Relaxed structures: Zn0.5Cd0.5S/In0.125Al0.875P on GaAs0.25P0.75(110)

Each layer is strained to the substrate's lattice, and an alloy is one quasirandom cell.

Bulk Zn0.5Cd0.5S, strained in its (110) plane (8 Cd, 16 S and 8 Zn atoms), relaxed in r2SCAN+rVV10:
32
Lattice="7.7626 0 0 0 10.978 0 0 0 8.1012" pbc="T T T"
S 1.937 4.089 1.017
Zn 0.044 5.437 1.047
S 5.937 9.722 1.017
Zn 0.046 0.085 1.061
Cd 3.832 0.093 1.055
S 5.823 4.228 1.144
Zn 3.834 5.436 1.052
S 1.817 9.577 1.151
S 0.003 1.491 2.908
S 3.767 6.827 2.9
S 3.882 1.631 3.032
Zn 1.898 2.835 3
Zn 5.868 2.836 2.99
S 0.121 6.684 3.037
Zn 1.892 8.168 2.997
Cd 5.873 8.183 2.997
S 5.933 4.093 4.931
S 1.932 9.439 4.933
Cd 0.047 0.124 5.024
Cd 3.827 0.1 5.011
Zn 0.048 5.424 5.02
Cd 3.832 5.464 5.016
S 1.824 3.954 5.068
S 5.823 9.582 5.07
S 3.772 1.498 7.084
Zn 1.896 2.828 7.136
Cd 5.871 2.865 7.131
S 0.009 6.55 7.082
Cd 1.891 8.214 7.132
Cd 5.877 8.187 7.141
S 0.119 1.357 7.222
S 3.878 6.689 7.215

Bulk In0.125Al0.875P, strained in its (110) plane (14 Al, 2 In and 16 P atoms), relaxed in r2SCAN+rVV10:
32
Lattice="7.7626 0 0 0 10.978 0 0 0 7.8196" pbc="T T T"
P 5.821 4.115 0.977
Al 3.898 5.513 0.993
Al 7.745 5.516 0.991
P 2.037 9.514 0.978
P 5.725 9.492 0.984
Al 3.895 10.953 0.994
In 7.75 10.958 0.998
P 1.941 4.202 1.075
P 3.882 1.369 2.932
Al 1.958 2.773 2.946
Al 5.806 2.771 2.947
P 3.893 6.859 2.944
P 7.752 6.882 2.932
Al 1.955 8.214 2.948
Al 5.809 8.214 2.947
P 0.002 1.457 3.032
P 1.948 4.225 4.787
P 5.809 4.137 4.888
Al 3.897 5.516 4.874
Al 7.743 5.52 4.873
P 1.941 9.601 4.886
P 5.822 9.579 4.875
Al 3.895 10.956 4.872
Al 7.749 10.957 4.869
P 7.667 1.37 6.744
P 3.979 1.281 6.845
In 1.962 2.777 6.829
Al 5.803 2.769 6.828
P 3.881 6.835 6.832
P 0 6.858 6.842
Al 1.954 8.212 6.826
Al 5.808 8.207 6.824

A superlattice of the two layers (28 Al, 16 Cd, 4 In, 32 P, 32 S and 16 Zn atoms), relaxed in r2SCAN:
128
Lattice="7.7626 0 0 0 10.978 0 0 0 31.8416" pbc="T T T"
Cd 3.849 0.011 0.928
Zn 0.012 5.503 0.933
Zn 3.871 5.503 0.889
S 5.921 9.512 0.919
Zn 0 10.966 0.925
S 5.822 4.106 0.951
S 1.819 9.448 1.021
S 1.942 4.149 1.111
S 0.005 1.359 2.832
Zn 5.865 2.718 2.867
S 3.778 6.712 2.883
Zn 1.895 8.043 2.92
S 3.878 1.503 2.962
Zn 1.897 2.728 2.979
S 0.108 6.577 3.037
Cd 5.869 8.067 2.981
S 5.932 3.958 4.833
S 1.931 9.341 4.847
Cd 0.048 0.034 4.97
Cd 3.823 0.009 4.973
Zn 0.042 5.297 4.997
Cd 3.829 5.329 4.98
S 5.823 9.494 5.026
S 1.819 3.823 5.054
S 3.775 1.372 7.073
Zn 1.901 2.703 7.121
Cd 5.867 2.759 7.061
S 0.006 6.435 7.053
Cd 1.892 8.109 7.051
Cd 5.874 8.08 7.089
S 0.114 1.245 7.177
S 3.877 6.576 7.167
S 1.944 3.976 9.093
Zn 0.043 5.322 9.124
Zn 3.838 5.331 9.113
S 5.939 9.598 9.083
Zn 0.045 10.943 9.11
S 5.819 4.103 9.199
S 1.819 9.456 9.191
Cd 3.836 10.958 9.161
S 0.011 1.384 10.947
S 3.771 6.721 10.962
Zn 1.917 2.719 11.074
Zn 5.867 2.72 11.061
S 0.129 6.561 11.123
Zn 1.894 8.063 11.054
Cd 5.883 8.065 11.069
S 3.891 1.493 11.165
S 5.933 3.967 13.011
S 1.939 9.325 12.99
Cd 0.045 10.976 13.045
S 1.854 3.836 13.141
Zn 0.056 5.286 13.109
Cd 3.845 5.35 13.066
S 5.826 9.457 13.143
Cd 3.835 10.96 13.177
S 0.003 6.527 15.149
S 0.102 1.366 15.156
S 3.773 1.321 15.332
Zn 1.929 2.805 15.28
Cd 5.822 2.86 15.291
S 3.885 6.598 15.273
Cd 1.92 8.215 15.263
Cd 5.851 8.197 15.313
P 1.938 4.152 17.184
Al 0.019 5.505 17.227
In 0.01 0.086 17.318
Al 3.854 0.105 17.28
Al 3.856 5.504 17.276
P 2.037 9.642 17.294
P 5.712 9.693 17.28
P 5.82 4.243 17.356
P 7.76 6.985 19.103
P 3.875 1.49 19.204
Al 1.957 2.886 19.167
P 3.877 6.962 19.152
Al 1.95 8.325 19.224
Al 5.804 8.325 19.17
P 0.001 1.586 19.315
Al 5.799 2.88 19.261
P 1.946 4.353 21
Al 3.897 0.069 21.115
Al 7.744 0.073 21.13
Al 3.896 5.641 21.107
Al 7.74 5.644 21.079
P 5.822 9.663 21.122
P 5.808 4.264 21.173
P 1.938 9.702 21.16
P 7.664 1.477 22.997
In 1.96 2.889 23.041
P 3.98 1.394 23.067
Al 5.804 2.881 23.092
P 3.879 6.944 23.077
P 0.001 6.963 23.066
Al 1.952 8.317 23.091
Al 5.81 8.31 23.073
Al 3.895 0.086 25.028
Al 7.748 5.62 25.035
P 5.726 9.605 25.042
In 7.754 0.094 25.08
P 5.823 4.222 25.056
P 1.94 4.302 25.123
Al 3.896 5.615 25.051
P 2.039 9.624 25.056
P 3.882 1.475 26.952
Al 1.963 2.883 27.004
Al 5.805 2.876 27.019
P 3.894 6.956 27.002
P 7.756 6.994 26.967
Al 1.96 8.32 27.023
Al 5.808 8.317 26.997
P 0.006 1.567 27.121
Al 3.898 0.079 28.876
P 1.948 4.345 28.851
Al 7.746 5.635 28.903
P 5.825 9.676 28.926
Al 7.747 0.084 28.957
P 5.826 4.248 28.957
Al 3.906 5.637 28.952
P 1.94 9.703 28.97
P 3.987 1.448 30.761
In 1.914 2.8 30.814
Al 5.841 8.261 30.839
P 7.657 1.362 30.917
Al 5.844 2.832 30.855
P -0.001 6.902 30.891
P 3.882 6.952 30.903
Al 1.92 8.26 30.872
